Relaxed surfaces of NdNi2Ge2 (I4/mmm)

Miller indices refer to the conventional cell with roughly a = 4.1 Å, c = 9.8 Å. A slab's termination, or an adsorbate's site, needn't be the most stable one. Unless it was free, the lattice is the bulk crystal's, which may come from another functional.

A (001) slab (4 Ge, 2 Nd and 4 Ni atoms), relaxed in r2SCAN with the first 6 atoms held:
10
Lattice="4.1186 0 0 0 4.1186 0 0 0 24.0386" pbc="T T F"
Ge 0 0 6.615
Ni 2.059 0 7.66
Ni 0 2.059 7.66
Ge 2.059 2.059 8.809
Nd 0 0 10.116
Ge 2.059 2.059 11.423
Ni 2.059 0 12.598
Ni 0 2.059 12.598
Ge 0 0 13.833
Nd 2.059 2.059 14.733

A (001) slab with S added as an adsorbate (8 Ge, 4 Nd, 8 Ni and 1 S atoms), relaxed in r2SCAN with the first 12 atoms held:
21
Lattice="4.1186 4.1186 0 -4.1186 4.1186 0 0 0 24.0386" pbc="T T F"
Ge 0 0 6.615
Ge 0 4.119 6.615
Ni 0 2.059 7.66
Ni -2.059 4.119 7.66
Ni 2.059 4.119 7.66
Ni 0 6.178 7.66
Ge -2.059 2.059 8.809
Ge 2.059 2.059 8.809
Nd 0 0 10.116
Nd 0 4.119 10.116
Ge -2.059 2.059 11.423
Ge 2.059 2.059 11.423
Ni 0 1.977 12.602
Ni -2.142 4.119 12.602
Ni 2.142 4.119 12.602
Ni 0 6.26 12.602
Ge 0 4.119 13.538
Ge 0 0 13.983
Nd -2.059 2.059 14.895
Nd 2.059 2.059 14.895
S 0 4.119 15.983
